Relaxed point defects in Al2SSe (R3m)

Each is one defect in a periodic cell, named by the atoms that it adds and removes. Nearby atoms may have rearranged, and its site needn't be the most stable one. Unless it was free, the lattice is the bulk crystal's, which may come from another functional.

One interstitial S atom (Al24S13Se12, charge -2), relaxed in r2SCAN+rVV10:
49
Lattice="10.9647 0 0 1.8274 7.3855 8.0784 5.4823 -5.2754 8.0784" pbc="T T T"
Al 7.348 0.041 2.537
Al 3.708 0.106 2.549
Al 10.998 0.104 2.564
Se 5.516 -1.024 3.716
Se 9.185 -1.048 3.684
Se 12.842 -1.039 3.662
Se 3.672 2.137 3.838
Se 7.353 2.092 3.775
Se 11.026 2.125 3.869
S 5.532 -3.149 6.95
S 9.14 -3.146 6.945
S 10.952 0.049 6.947
S 12.829 3.202 6.925
S 12.844 -3.206 6.997
S 3.756 0.048 6.97
S 7.352 -0.002 7.096
S 5.509 3.198 7.084
S 9.171 3.202 7.088
S 11.02 6.333 7.105
S 3.687 6.356 7.129
S 7.334 6.359 7.061
Al 9.182 -5.177 8.044
Al 12.83 -5.241 8.047
Al 7.337 -2.153 8.038
Al 11.005 -2.071 8.048
Al 9.208 1.05 8.039
Al 5.499 1.052 8.049
Al 12.826 1.053 8.042
Al 5.51 -5.178 8.059
Al 14.655 -2.07 8.068
Al 3.622 4.198 8.051
Al 11.07 4.187 8.052
Al 7.334 4.259 8.055
S 12.832 -1.006 9.322
Al 7.335 -2.157 10.648
Al 10.987 -2.081 10.626
Al 14.695 -2.088 10.645
Al 9.219 1.045 10.602
Al 5.489 1.053 10.615
Al 12.828 1.09 10.637
Al 11.074 4.181 10.633
Al 14.58 4.185 10.634
Al 7.338 4.258 10.614
Se 7.354 0.014 11.751
Se 5.514 3.19 11.777
Se 9.171 3.184 11.762
Se 10.97 0.043 11.888
Se 14.696 0.047 11.888
Se 12.826 3.203 11.963

Al in place of one Se atom (Al25S12Se11, charge +1, atomic moments summing to 0.7 μB), loosely relaxed in r2SCAN+rVV10:
48
Lattice="10.9647 0 0 1.8274 7.3855 8.0784 5.4823 -5.2754 8.0784" pbc="T T T"
Al 7.294 -0.04 2.504
Al 10.983 0.019 2.528
Al 3.68 0.031 2.587
Se 12.787 -1.054 3.732
Se 9.152 -1.042 3.702
Se 7.358 2.065 3.692
Se 11.03 2.125 3.738
Se 3.768 2.236 3.68
Se 5.486 -1.044 3.76
S 10.919 -0.01 6.906
S 5.497 -3.169 6.987
S 9.15 -3.171 7.044
S 12.789 -3.171 7.014
S 3.63 -0.009 7.05
S 5.451 3.186 7.048
S 9.104 3.165 7.043
S 7.25 6.29 7.008
S 10.965 6.314 6.994
S 7.304 0.008 7.061
S 12.77 3.145 7.07
S 3.687 6.277 7.051
Al 7.307 -2.121 8.027
Al 10.977 -2.069 7.982
Al 14.637 -2.141 8.022
Al 9.164 1.045 8.007
Al 12.707 0.997 7.975
Al 10.932 4.223 8.045
Al 9.14 -5.256 8.082
Al 5.46 1.024 8.053
Al 3.609 4.18 8.116
Al 7.298 4.203 8.083
Al 14.672 -2.152 10.606
Al 7.349 -2.089 10.601
Al 11.141 -1.952 10.588
Al 12.469 0.831 10.561
Al 5.436 1.078 10.647
Al 9.3 1.129 10.619
Al 10.939 4.228 10.624
Al 7.248 4.226 10.666
Al 14.566 4.167 10.688
Se 7.399 0.033 11.77
Se 14.49 -0.028 11.754
Se 12.698 3.008 11.75
Se 9.107 3.211 11.832
Se 5.443 3.151 11.872
Al 10.768 -0.116 12.876
Al 7.282 2.127 16.084
Al 14.621 2.095 16.062

Al in place of one Se atom (Al25S12Se11, charge +3), relaxed in r2SCAN+rVV10:
48
Lattice="10.9647 0 0 1.8274 7.3855 8.0784 5.4823 -5.2754 8.0784" pbc="T T T"
Al 3.654 0.045 0.049
Al 7.258 -0.006 2.489
Al 11.011 0 2.486
Al 3.674 0.008 2.628
Se 9.137 -1.021 3.637
Se 10.975 2.099 3.698
Se 3.691 2.213 3.704
Se 7.294 2.156 3.659
Se 5.513 -1.055 3.772
Se 12.781 -1.047 3.76
S 5.499 -3.164 6.929
S 10.949 0.016 6.884
S 9.149 -3.173 7.042
S 12.78 -3.14 6.981
S 3.636 0.017 7.023
S 7.308 0.002 6.969
S 9.124 3.18 7.01
S 5.493 3.278 6.998
S 3.772 6.27 6.978
S 7.222 6.262 7.009
S 10.965 6.328 6.977
S 12.804 3.165 7.064
Al 10.965 -2.039 7.92
Al 9.154 1.042 7.897
Al 12.726 1.025 7.949
Al 7.288 -2.108 7.99
Al 14.649 -2.129 7.973
Al 5.491 1.024 7.976
Al 10.954 4.23 8.027
Al 3.629 4.209 8.119
Al 7.359 4.176 8.132
Al 14.655 -2.143 10.55
Al 10.984 -2.036 10.549
Al 9.046 1.097 10.51
Al 7.289 -2.11 10.577
Al 12.725 0.983 10.585
Al 5.484 1.123 10.595
Al 10.956 4.22 10.604
Al 7.31 4.195 10.724
Al 14.633 4.208 10.696
Se 14.59 -0.023 11.737
Se 7.332 0 11.79
Se 9.19 3.094 11.845
Se 12.755 3.08 11.786
Se 5.479 3.15 11.882
Al 11.051 -0.004 13.366
Al 7.298 2.142 16.019
Al 14.65 2.145 16.029

Al in place of one Se atom (Al25S12Se11, charge -1), relaxed in r2SCAN+rVV10:
48
Lattice="10.9647 0 0 1.8274 7.3855 8.0784 5.4823 -5.2754 8.0784" pbc="T T T"
Al 3.64 0.019 0.027
Al 3.643 0.047 2.597
Al 7.304 0.035 2.585
Al 10.995 -0.025 2.576
Se 9.155 -1.076 3.73
Se 10.954 2.135 3.67
Se 5.471 -1.027 3.752
Se 12.798 -1.047 3.809
Se 3.623 2.116 3.839
Se 7.322 2.112 3.828
S 9.065 -3.197 6.982
S 12.843 -3.191 6.983
S 3.706 -0.042 6.96
S 7.266 -0.044 6.952
S 9.146 3.214 6.978
S 12.775 3.214 6.988
S 5.476 -3.172 7.14
S 3.666 6.312 7.068
S 7.294 6.341 7.114
S 10.965 6.321 7.115
S 5.486 3.149 7.178
S 10.966 -0.01 7.477
Al 8.903 1.166 8.04
Al 13.036 1.172 8.042
Al 12.781 -5.249 8.101
Al 10.954 -2.396 8.06
Al 7.326 -2.085 8.069
Al 14.591 -2.085 8.072
Al 5.491 0.998 8.123
Al 3.62 4.204 8.121
Al 7.352 4.203 8.115
Al 10.962 4.193 8.076
Al 1.854 7.351 8.088
Al 10.978 0.055 9.995
Al 8.791 1.274 10.534
Al 13.168 1.264 10.533
Al 10.95 -2.43 10.561
Al 7.362 -2.043 10.66
Al 14.549 -2.043 10.654
Al 5.504 0.995 10.679
Al 7.358 4.22 10.664
Al 10.969 4.157 10.665
Al 14.577 4.223 10.679
Se 5.491 3.161 11.784
Se 7.334 0.001 11.949
Se 14.628 -0.007 11.949
Se 9.144 3.202 11.932
Se 12.787 3.186 11.924

Al in place of one Se atom (Al25S12Se11, charge -3), loosely relaxed in r2SCAN+rVV10:
48
Lattice="10.9647 0 0 1.8274 7.3855 8.0784 5.4823 -5.2754 8.0784" pbc="T T T"
Al 3.66 0.04 2.508
Al 7.343 0.032 2.539
Al 10.942 0 2.541
Se 12.802 -1.074 3.65
Se 5.481 -1.057 3.661
Se 9.147 -1.089 3.725
Se 3.693 2.108 3.673
Se 7.301 2.102 3.684
Se 10.977 2.112 3.698
S 9.149 -3.141 7.036
S 12.804 -3.131 7.042
S 3.657 -0.016 6.996
S 7.325 -0.022 7.037
S 10.97 0.009 7.011
S 5.493 3.132 7.018
S 9.146 3.17 7.012
S 12.768 3.172 6.996
S 3.655 6.341 7.032
S 7.337 6.367 7.027
S 10.967 6.351 7.008
S 5.488 -3.162 7.055
Al 5.479 1.005 8.046
Al 3.636 4.194 7.998
Al 7.318 4.218 7.992
Al 10.963 4.234 8.017
Al 12.826 -5.224 8.056
Al 7.329 -2.109 8.065
Al 10.975 -2.062 8.146
Al 14.625 -2.088 8.066
Al 9.156 1.046 8.118
Al 12.802 1.047 8.107
Al 7.354 -2.083 10.638
Al 14.598 -2.081 10.645
Al 5.44 1.003 10.599
Al 7.305 4.208 10.553
Al 10.966 4.188 10.602
Al 14.573 4.185 10.557
Al 10.976 -1.703 10.714
Al 12.454 0.831 10.66
Al 9.464 0.861 10.675
Se 7.311 0.045 11.731
Se 12.791 3.122 11.711
Se 5.467 3.166 11.723
Se 9.106 3.158 11.697
Se 14.588 0.021 11.79
Al 10.94 0.019 12.561
Al 10.979 2.142 16.101
Al 18.248 2.121 16.134

Al in place of one Se atom (Al25S12Se11, charge +2, atomic moments summing to 0.4 μB), relaxed in r2SCAN+rVV10:
48
Lattice="10.9647 0 0 1.8274 7.3855 8.0784 5.4823 -5.2754 8.0784" pbc="T T T"
Al 7.265 0.039 2.519
Al 10.98 0.004 2.512
Al 3.684 0.031 2.636
Se 7.237 2.228 3.63
Se 9.12 -1.023 3.679
Se 12.78 -1.047 3.749
Se 10.958 2.116 3.702
Se 3.711 2.242 3.684
Se 5.518 -1.069 3.763
S 10.951 0.016 6.833
S 5.493 -3.172 6.94
S 9.141 -3.18 7.015
S 12.787 -3.148 6.969
S 3.648 0.014 6.99
S 7.301 -0.005 6.979
S 9.13 3.184 7.011
S 12.801 3.182 7.042
S 10.965 6.335 6.982
S 5.496 3.242 7.06
S 3.744 6.284 7.05
S 7.261 6.289 7.097
Al 10.963 -2.039 7.898
Al 9.166 1.034 7.895
Al 12.731 1.026 7.911
Al 12.846 -5.224 7.999
Al 7.293 -2.119 7.989
Al 14.64 -2.119 7.966
Al 5.483 1.01 8.002
Al 10.957 4.238 8.029
Al 9.138 -5.212 8.145
Al 3.621 4.195 8.133
Al 7.37 4.168 8.155
Al 14.633 -2.125 10.548
Al 10.947 -1.854 10.5
Al 9.254 0.95 10.493
Al 12.607 0.932 10.519
Al 7.29 -2.119 10.574
Al 5.477 1.094 10.603
Al 10.947 4.226 10.61
Al 7.335 4.161 10.726
Al 14.616 4.186 10.702
Se 7.376 0.001 11.744
Se 14.525 -0.004 11.715
Se 9.211 3.022 11.803
Se 12.733 3.041 11.759
Se 5.48 3.137 11.876
Al 11.091 0.01 13.379
Al 7.285 2.143 16.058

Al in place of one Se atom (Al25S12Se11, charge -2, atomic moments summing to 0.3 μB), loosely relaxed in r2SCAN+rVV10:
48
Lattice="10.9647 0 0 1.8274 7.3855 8.0784 5.4823 -5.2754 8.0784" pbc="T T T"
Al 3.666 0.044 2.509
Al 7.33 0.021 2.524
Al 10.947 0.031 2.547
Se 12.8 -1.052 3.666
Se 5.478 -1.045 3.679
Se 9.147 -1.05 3.733
Se 3.701 2.126 3.677
Se 7.316 2.095 3.682
Se 10.982 2.147 3.717
S 5.489 -3.16 7.035
S 9.132 -3.164 7.001
S 12.816 -3.149 7.01
S 3.644 -0.001 7.034
S 10.955 -0.035 6.968
S 9.145 3.167 7.021
S 12.781 3.158 7.028
S 3.646 6.333 7.046
S 10.971 6.336 7.002
S 7.334 6.351 7.032
S 7.321 -0.009 7.065
S 5.49 3.125 7.052
Al 12.828 -5.237 8.038
Al 7.327 -2.122 8.048
Al 14.626 -2.103 8.049
Al 3.645 4.204 8.025
Al 7.319 4.218 8.014
Al 10.964 4.23 8.029
Al 10.97 -2.126 8.082
Al 5.477 1.004 8.078
Al 9.184 1.039 8.078
Al 12.74 1.019 8.069
Al 7.353 -2.086 10.623
Al 14.607 -2.082 10.629
Al 12.362 0.912 10.625
Al 5.45 1.014 10.639
Al 9.537 0.975 10.641
Al 7.301 4.221 10.578
Al 10.964 4.233 10.614
Al 14.596 4.203 10.592
Al 11.001 -1.839 10.659
Se 7.401 0.05 11.717
Se 12.783 3.144 11.721
Se 9.116 3.185 11.727
Se 14.499 0.036 11.756
Se 5.477 3.167 11.765
Al 10.94 -0.085 12.599
Al 10.977 2.136 16.101
Al 18.242 2.127 16.128

Al in place of one S atom (Al25S11Se12, charge +1), relaxed in r2SCAN+rVV10:
48
Lattice="10.9647 0 0 1.8274 7.3855 8.0784 5.4823 -5.2754 8.0784" pbc="T T T"
Al 10.982 0.08 2.513
Al 3.656 -0.014 2.669
Al 7.284 0.019 2.66
Se 3.701 2.156 3.689
Se 7.286 2.164 3.736
Se 10.977 2.132 3.799
Se 5.484 -1.062 3.854
Se 9.224 -0.989 3.854
Se 12.703 -1.018 3.878
Al 10.953 -0.463 6.007
S 5.499 -3.121 7.022
S 9.06 -3.331 7.121
S 12.901 -3.345 7.054
S 3.517 0.014 7.085
S 7.452 0.037 7.096
S 5.462 3.196 7.068
S 9.143 3.301 7.079
S 12.786 3.266 7.076
S 3.639 6.303 7.062
S 7.291 6.329 7.147
S 10.989 6.348 7.072
Al 10.992 -2.287 7.843
Al 5.501 -5.229 8.007
Al 14.617 -2.126 8.043
Al 5.467 1.074 8.009
Al 9.374 1.199 7.993
Al 12.515 1.153 7.971
Al 7.321 -2.102 8.056
Al 3.647 4.242 8.108
Al 7.282 4.227 8.111
Al 10.985 4.301 8.103
Al 9.169 7.307 8.139
Al 5.42 7.279 8.152
Al 10.99 -2.075 10.497
Al 7.314 -2.091 10.63
Al 14.624 -2.11 10.629
Al 12.722 1.037 10.589
Al 5.474 1.083 10.584
Al 9.212 1.08 10.604
Al 7.303 4.228 10.688
Al 10.987 4.23 10.708
Al 14.6 4.206 10.714
Se 14.6 0.03 11.747
Se 7.333 0.05 11.743
Se 10.963 -0.04 11.813
Se 9.153 3.169 11.847
Se 12.782 3.119 11.86
Se 5.478 3.16 11.859

Al in place of one S atom (Al25S11Se12, charge +3), relaxed in r2SCAN+rVV10:
48
Lattice="10.9647 0 0 1.8274 7.3855 8.0784 5.4823 -5.2754 8.0784" pbc="T T T"
Al 10.98 0.017 2.357
Al 3.68 0.029 2.582
Al 7.234 0.057 2.576
Se 9.183 -1.024 3.7
Se 3.675 2.137 3.744
Se 5.472 -1.053 3.785
Se 12.717 -1.022 3.757
Se 10.945 2.01 3.797
Se 7.296 2.125 3.804
Al 10.877 -0.128 5.465
S 5.477 -3.126 6.999
S 5.483 3.185 7.038
S 3.67 6.327 6.992
S 10.941 6.299 7.029
S 9.125 -3.153 7.111
S 12.786 -3.156 7.057
S 3.637 -0.003 7.065
S 7.318 -0.001 7.078
S 9.16 3.133 7.082
S 12.814 3.142 7.082
S 7.31 6.337 7.072
Al 10.967 -2.162 8.085
Al 7.266 -2.121 8.082
Al 14.63 -2.131 8.073
Al 5.479 1.102 8.06
Al 9.035 1.098 8.148
Al 7.298 4.225 8.061
Al 10.979 4.22 8.075
Al 3.685 4.26 8.052
Al 5.463 7.35 8.058
Al 13.03 1.174 8.232
Al 7.294 4.227 10.645
Al 7.314 -2.111 10.679
Al 14.578 -2.113 10.676
Al 10.99 -2.037 10.703
Al 5.469 1.073 10.654
Al 10.99 4.137 10.67
Al 14.618 4.167 10.664
Al 9.184 1.036 10.751
Al 12.792 1.015 10.815
Se 7.301 -0.001 11.836
Se 9.131 3.179 11.848
Se 14.658 -0.032 11.891
Se 5.484 3.174 11.864
Se 12.81 3.16 11.904
Se 10.969 -0.005 11.96
Al 7.308 2.12 15.962
Al 14.622 2.096 16.13

Al in place of one S atom (Al25S11Se12, charge -1), loosely relaxed in r2SCAN+rVV10:
48
Lattice="10.9647 0 0 1.8274 7.3855 8.0784 5.4823 -5.2754 8.0784" pbc="T T T"
Al 3.618 0.024 2.527
Al 7.296 0.028 2.51
Al 10.982 -0.049 2.491
Se 10.945 2.106 3.604
Se 9.141 -1.071 3.678
Se 12.777 -1.068 3.746
Se 5.464 -1.039 3.68
Se 3.596 2.105 3.791
Se 7.34 2.098 3.798
S 12.835 -3.257 6.93
S 3.709 -0.02 6.899
S 7.235 -0.014 6.897
S 9.086 3.249 6.946
S 12.807 3.234 6.939
S 9.052 -3.241 6.95
S 3.653 6.314 6.979
S 10.968 6.278 7.046
S 7.26 6.357 7.038
S 5.461 -3.162 7.105
S 5.466 3.161 7.099
Al 10.951 -2.504 8.04
Al 7.338 -2.06 8.001
Al 14.542 -2.068 7.996
Al 5.471 0.995 8.026
Al 8.787 1.238 8.043
Al 13.12 1.231 8.043
Al 10.959 4.149 8.01
Al 3.61 4.232 8.032
Al 7.314 4.24 8.032
Al 10.955 -0.005 8.479
Al 10.954 -2.452 10.555
Al 7.331 -2.064 10.593
Al 14.559 -2.071 10.584
Al 5.483 0.98 10.589
Al 8.834 1.201 10.561
Al 13.087 1.198 10.557
Al 7.338 4.212 10.584
Al 10.958 4.178 10.602
Al 14.569 4.211 10.597
Se 10.959 -0.009 11.153
Se 5.478 3.141 11.711
Se 7.282 -0.03 11.91
Se 14.641 -0.04 11.903
Se 9.135 3.198 11.872
Se 12.768 3.184 11.876
Al 7.322 2.066 16.08
Al 10.913 2.12 16.112
Al 14.612 2.095 16.099

Al in place of one S atom (Al25S11Se12, charge -3), loosely relaxed in r2SCAN+rVV10:
48
Lattice="10.9647 0 0 1.8274 7.3855 8.0784 5.4823 -5.2754 8.0784" pbc="T T T"
Al 3.657 0.02 2.586
Al 7.257 0.016 2.561
Al 10.949 -0.025 2.598
Se 9.095 -1.088 3.739
Se 7.289 2.13 3.732
Se 10.938 2.117 3.733
Se 5.467 -1.064 3.785
Se 12.783 -1.065 3.791
Se 3.644 2.13 3.772
Al 10.985 0.019 6.267
S 5.479 -3.205 7.119
S 9.082 -3.209 7.051
S 12.844 -3.24 7.051
S 3.731 -0.018 7.066
S 7.243 -0.015 7.055
S 5.457 3.172 7.133
S 9.071 3.244 7.106
S 12.792 3.224 7.05
S 3.651 6.316 7.131
S 10.96 6.306 7.122
S 7.263 6.351 7.102
Al 10.972 -1.913 7.888
Al 12.644 0.936 7.905
Al 9.282 0.956 7.886
Al 7.327 -2.098 8.041
Al 14.588 -2.097 8.036
Al 12.764 -5.261 8.084
Al 9.119 -5.22 8.107
Al 5.492 1.019 8.094
Al 3.595 4.188 8.108
Al 7.283 4.241 8.102
Al 10.962 4.167 8.056
Al 12.788 7.354 8.099
Al 10.932 -2.19 10.469
Al 9.087 1.037 10.472
Al 12.846 1.091 10.486
Al 7.305 -2.104 10.622
Al 14.592 -2.079 10.608
Al 10.944 4.176 10.629
Al 5.495 1.024 10.651
Al 7.295 4.21 10.662
Al 14.586 4.18 10.665
Se 10.97 -0.016 11.642
Se 7.336 -0.017 11.843
Se 14.605 0.002 11.835
Se 5.473 3.145 11.848
Se 9.117 3.11 11.807
Se 12.754 3.143 11.862

Al in place of one S atom (Al25S11Se12, charge +2, atomic moments summing to 0.3 μB), relaxed in r2SCAN+rVV10:
48
Lattice="10.9647 0 0 1.8274 7.3855 8.0784 5.4823 -5.2754 8.0784" pbc="T T T"
Al 10.978 0.06 2.447
Al 3.677 0.01 2.623
Al 7.263 0.034 2.623
Se 3.702 2.154 3.699
Se 7.28 2.154 3.749
Se 5.48 -1.056 3.824
Se 9.213 -1.009 3.795
Se 12.714 -1.022 3.812
Se 10.97 2.059 3.834
Al 10.948 -0.367 5.751
S 5.493 -3.125 7.004
S 5.472 3.189 7.048
S 3.655 6.317 7.03
S 10.966 6.331 7.047
S 12.855 -3.254 7.056
S 9.092 -3.233 7.119
S 3.576 0.004 7.083
S 7.386 0.022 7.098
S 9.142 3.227 7.077
S 12.793 3.206 7.079
S 7.301 6.335 7.105
Al 10.99 -2.184 7.92
Al 5.469 1.094 8.043
Al 7.286 -2.11 8.078
Al 14.638 -2.132 8.064
Al 12.721 1.124 8.071
Al 9.192 1.161 8.088
Al 3.665 4.244 8.074
Al 7.284 4.23 8.087
Al 10.976 4.266 8.082
Al 5.444 7.318 8.101
Al 9.155 7.336 8.096
Al 10.99 -2.029 10.57
Al 5.477 1.081 10.624
Al 7.303 -2.106 10.667
Al 14.623 -2.123 10.662
Al 12.748 1.016 10.687
Al 9.191 1.055 10.697
Al 7.296 4.229 10.669
Al 10.986 4.19 10.684
Al 14.613 4.185 10.68
Se 7.312 0.02 11.805
Se 14.626 0.001 11.809
Se 10.966 -0.021 11.896
Se 12.796 3.134 11.865
Se 5.477 3.17 11.866
Se 9.144 3.178 11.851
Al 7.32 2.142 16.031

Al in place of one S atom (Al25S11Se12, charge -2, atomic moments summing to 0.3 μB), loosely relaxed in r2SCAN+rVV10:
48
Lattice="10.9647 0 0 1.8274 7.3855 8.0784 5.4823 -5.2754 8.0784" pbc="T T T"
Al 3.605 0.011 0.037
Al 3.633 -0.007 2.609
Al 7.275 -0.001 2.583
Al 10.956 -0.022 2.606
Se 3.658 2.133 3.734
Se 7.287 2.126 3.731
Se 5.467 -1.067 3.789
Se 9.115 -1.085 3.773
Se 12.769 -1.065 3.835
Se 10.95 2.115 3.756
Al 10.964 0.009 6.557
S 12.873 -3.287 7.028
S 3.753 -0.033 7.025
S 7.201 -0.021 7.02
S 12.822 3.265 7.045
S 9.053 -3.257 7.051
S 5.477 -3.21 7.104
S 5.454 3.178 7.118
S 9.057 3.299 7.054
S 3.643 6.318 7.101
S 10.97 6.3 7.11
S 7.256 6.365 7.106
Al 10.976 -2.119 7.869
Al 12.798 1.036 7.89
Al 9.114 1.07 7.859
Al 7.307 -2.101 8.038
Al 14.601 -2.111 8.035
Al 5.475 1.031 8.082
Al 3.624 4.225 8.112
Al 10.958 4.178 8.055
Al 7.271 4.258 8.094
Al 9.129 7.364 8.091
Al 12.792 7.353 8.097
Al 10.956 -2.184 10.461
Al 9.075 1.066 10.453
Al 12.857 1.079 10.478
Al 7.302 -2.098 10.624
Al 14.601 -2.095 10.621
Al 5.479 1.04 10.644
Al 10.947 4.184 10.638
Al 7.295 4.211 10.658
Al 14.597 4.201 10.684
Se 10.962 -0.009 11.587
Se 7.332 0.003 11.817
Se 14.602 0 11.829
Se 9.12 3.117 11.806
Se 12.764 3.127 11.837
Se 5.477 3.149 11.854

Se in place of one Al atom (Al23S12Se13, charge +1), loosely relaxed in r2SCAN+rVV10:
48
Lattice="10.9647 0 0 1.8274 7.3855 8.0784 5.4823 -5.2754 8.0784" pbc="T T T"
Se 10.969 -1.115 1.946
Al 3.736 0.116 2.502
Al 7.239 0.133 2.494
Se 12.756 -1.056 3.561
Se 9.184 -1.037 3.555
Se 10.945 1.976 3.561
Se 5.498 -1.045 3.738
Se 3.647 2.118 3.801
Se 7.3 2.141 3.787
S 9.14 -3.113 6.996
S 12.78 -3.103 6.996
S 3.65 0.02 7.021
S 7.319 0.01 7.038
S 5.509 3.158 7.045
S 9.119 3.173 7.008
S 7.31 6.339 7.017
S 10.959 0.03 7.065
S 12.79 3.183 7.072
S 3.703 6.316 7.132
S 10.927 6.328 7.135
S 5.476 -3.105 7.163
Al 9.208 -5.19 8.015
Al 12.722 -5.184 8.007
Al 10.957 -2.081 8.055
Al 7.385 -2.049 8.123
Al 14.536 -2.031 8.121
Al 5.486 1.045 8.059
Al 9.126 1.083 8.056
Al 12.799 1.057 8.062
Al 3.684 4.13 8.083
Al 10.929 4.137 8.074
Al 7.322 4.224 8.05
Al 9.102 1.043 10.649
Al 12.811 1.014 10.649
Al 7.319 4.206 10.644
Al 7.259 -2.146 10.691
Al 10.946 -2.112 10.656
Al 14.655 -2.11 10.692
Al 5.493 1.009 10.667
Al 14.687 4.046 10.659
Al 10.901 4.056 10.654
Se 10.95 0.007 11.817
Se 12.795 3.142 11.846
Se 7.315 -0.026 11.862
Se 14.624 0.006 11.875
Se 5.542 3.127 11.894
Se 9.093 3.14 11.905
Al 7.317 2.145 15.833

Se in place of one Al atom (Al23S12Se13, charge -1), loosely relaxed in r2SCAN+rVV10:
48
Lattice="10.9647 0 0 1.8274 7.3855 8.0784 5.4823 -5.2754 8.0784" pbc="T T T"
Al 3.586 -0.016 0.119
Se 11.045 -0.748 1.715
Al 7.362 0.065 2.405
Al 3.645 -0.11 2.744
Se 9.365 -0.909 3.412
Se 5.7 -1.06 3.719
Se 7.304 2.109 3.681
Se 3.672 2.093 3.758
Se 10.929 2.123 3.853
Se 13.148 -1.211 4.19
S 5.411 -3.144 7.022
S 12.733 -3.138 7.048
S 10.927 0.004 7.039
S 9.066 3.132 6.992
S 3.637 6.328 7.044
S 9.086 -3.197 7.13
S 7.297 -0.054 7.093
S 3.652 0.016 7.092
S 5.454 3.153 7.091
S 12.807 3.206 7.127
S 7.194 6.313 7.083
Al 12.762 1.056 8.047
Al 10.886 4.217 7.982
Al 7.259 -2.155 8.148
Al 10.917 -2.09 8.071
Al 14.563 -2.096 8.096
Al 5.484 1.046 8.09
Al 9.114 1.06 8.056
Al 7.288 4.185 8.076
Al 3.665 4.25 8.186
Al 10.954 4.22 10.544
Al 10.938 -2.1 10.642
Al 9.167 1.063 10.641
Al 12.79 1.078 10.611
Al 7.213 -2.225 10.733
Al 14.712 -2.136 10.689
Al 5.523 1.018 10.654
Al 7.363 4.196 10.66
Al 14.731 4.373 10.77
Se 12.802 3.219 11.733
Se 7.365 -0.034 11.8
Se 10.99 0.01 11.826
Se 14.599 0.026 11.787
Se 5.572 3.097 11.834
Se 9.205 3.171 11.843
S 16.23 0.981 14.865
Al 7.098 2.041 15.651
Al 14.533 2.114 16.021

Se in place of one Al atom (Al23S12Se13, charge -3), loosely relaxed in r2SCAN+rVV10:
48
Lattice="10.9647 0 0 1.8274 7.3855 8.0784 5.4823 -5.2754 8.0784" pbc="T T T"
Se 11.172 0.213 0.991
Al 3.496 -0.101 2.443
Al 7.432 -0.07 2.442
Al 11.009 0.047 3.205
Se 5.486 -0.997 3.565
Se 3.599 2.074 3.559
Se 7.349 2.084 3.58
Se 9.042 -1.111 3.974
Se 12.923 -1.146 4.039
Se 10.95 2.296 4.065
S 5.453 -2.784 6.612
S 10.951 -0.016 7.042
S 9.075 -3.219 7.149
S 12.813 -3.197 7.131
S 7.337 0.019 7.106
S 3.615 0.06 7.094
S 5.5 3.109 7.075
S 9.138 3.126 7.105
S 12.794 3.206 7.135
S 7.312 6.33 7.124
Al 14.78 -2.163 7.949
Al 7.098 -2.21 7.974
Al 10.945 -2.153 8.017
Al 12.765 1.088 8.036
Al 7.307 4.207 8.033
Al 3.7 4.38 7.964
Al 10.947 4.406 7.962
Al 5.294 7.221 7.963
Al 9.292 7.252 7.95
Al 5.493 1.035 8.055
Al 9.136 1.044 8.076
Al 14.751 -2.169 10.544
Al 7.148 -2.17 10.554
Al 10.96 -2.119 10.554
Al 5.479 1.044 10.613
Al 9.158 1.029 10.635
Al 12.761 1.042 10.578
Al 7.311 4.213 10.598
Al 10.961 4.337 10.563
Al 14.64 4.344 10.567
Se 14.584 -0.017 11.73
Se 12.796 3.197 11.694
Se 7.312 -0.018 11.772
Se 10.987 -0.048 11.806
Se 5.466 3.169 11.763
Se 9.168 3.169 11.762
S 9.367 0.864 14.733
S 16.275 0.938 14.791

Se in place of one Al atom (Al23S12Se13, charge -2, atomic moments summing to 0.5 μB), loosely relaxed in r2SCAN+rVV10:
48
Lattice="10.9647 0 0 1.8274 7.3855 8.0784 5.4823 -5.2754 8.0784" pbc="T T T"
Se 0.933 0.755 1.061
Al 7.302 -0.001 2.426
Al 3.601 -0.138 2.456
Al 11.125 0.109 3.151
Se 3.622 2.035 3.579
Se 9.132 -1.062 3.685
Se 5.531 -1.034 3.686
Se 7.295 2.099 3.652
Se 12.932 -1.192 3.981
Se 10.859 2.28 4.096
S 5.337 -2.786 6.586
S 3.809 6.132 6.766
S 10.928 -0.001 7.033
S 7.316 6.31 7.002
S 10.968 6.334 7.034
S 9.071 -3.225 7.146
S 12.752 -3.171 7.076
S 7.321 -0.009 7.122
S 3.567 0.071 7.084
S 5.494 3.104 7.066
S 9.112 3.15 7.057
S 12.771 3.183 7.078
Al 7.071 -2.245 7.829
Al 14.681 -2.126 7.932
Al 10.925 -2.126 8.021
Al 5.455 1.03 8.037
Al 7.298 4.234 8.018
Al 3.675 4.295 7.971
Al 10.933 4.33 7.975
Al 5.351 7.193 7.978
Al 9.131 1.073 8.058
Al 12.728 1.102 8.05
Al 7.119 -2.389 10.578
Al 10.945 -2.103 10.57
Al 14.653 -2.141 10.576
Al 5.46 1.022 10.587
Al 9.144 1.036 10.622
Al 12.74 1.038 10.612
Al 7.315 4.233 10.606
Al 10.952 4.19 10.554
Al 14.623 4.233 10.587
Se 7.295 -0.125 11.649
Se 10.948 -0.038 11.827
Se 14.584 -0.01 11.764
Se 5.485 3.13 11.767
Se 9.136 3.15 11.805
Se 12.781 3.159 11.776
Al 14.675 2.022 16.022
